Relaxed crystal structures

TaBO4 (I41/amd), relaxed in PBE0:
{"group": "I4_1/amd", "origin": 2, "cell": {"a": 6.22, "c": 5.461}, "sites": [["Ta", "4a", 0, 0.75, 0.125], ["B", "4b", 0, 0.25, 0.375], ["O", "16h", 0, 0.072, 0.1992]]}

SrZnB2O5 (C2), relaxed in PBE0:
{"group": "C2", "cell": {"a": 6.206, "b": 9.097, "c": 3.875, "beta": 98.05}, "sites": [["Sr", "2a", 0, 0, 0], ["Zn", "2b", 0, 0.4188, 0.5], ["B", "4c", 0.1789, 0.7061, 0.3712], ["O", "2b", 0, 0.7714, 0.5], ["O", "4c", 0.2006, 0.2951, 0.8058], ["O", "4c", 0.2269, 0.5615, 0.4199]]}

RhBO3 (R-3c), relaxed in PBE0:
{"group": "R-3c", "cell": {"a": 4.63, "c": 14.385}, "sites": [["Rh", "6b", 0, 0, 0], ["B", "6a", 0, 0, 0.25], ["O", "18e", 0.2959, 0, 0.25]]}

BiAl(BO3)2 (C2), relaxed in PBE0:
{"group": "C2", "cell": {"a": 7.26, "b": 5.868, "c": 7.001, "beta": 105.72}, "sites": [["Bi", "2a", 0, 0, 0], ["Al", "2b", 0, 0.7883, 0.5], ["B", "4c", 0.2498, 0.6179, 0.2811], ["O", "4c", 0.1046, 0.9593, 0.7105], ["O", "4c", 0.1665, 0.623, 0.4295], ["O", "4c", 0.2077, 0.75, 0.1135]]}

BiAl(BO3)2 (R-3), relaxed in PBE0:
{"group": "R-3", "cell": {"a": 4.763, "c": 15.526}, "sites": [["Bi", "3a", 0, 0, 0], ["Al", "3b", 0, 0, 0.5], ["B", "6c", 0, 0, 0.2359], ["O", "18f", 0.689, 0.7429, 0.239]]}

LiBeBO3 (P-1), relaxed in PBE0:
{"group": "P-1", "cell": {"a": 4.594, "b": 4.658, "c": 5.906, "alpha": 68.29, "beta": 72.3, "gamma": 61.12}, "sites": [["Li", "2i", 0.2438, 0.1304, 0.1611], ["Be", "2i", 0.1427, 0.2734, 0.6554], ["B", "2i", 0.4296, 0.5981, 0.7295], ["O", "2i", 0.1696, 0.9013, 0.7395], ["O", "2i", 0.2435, 0.4217, 0.3421], ["O", "2i", 0.3754, 0.311, 0.7917]]}

LiBeBO3 (P21/c), relaxed in PBE0:
{"group": "P2_1/c", "cell": {"a": 4.661, "b": 5.078, "c": 9.414, "beta": 118.82}, "sites": [["Li", "4e", 0.511, 0.2031, 0.4207], ["Be", "4e", 0.8516, 0.3336, 0.2619], ["B", "4e", 0.1732, 0.2536, 0.5881], ["O", "4e", 0.116, 0.1905, 0.2195], ["O", "4e", 0.9145, 0.2519, 0.4353], ["O", "4e", 0.4857, 0.2898, 0.1159]]}
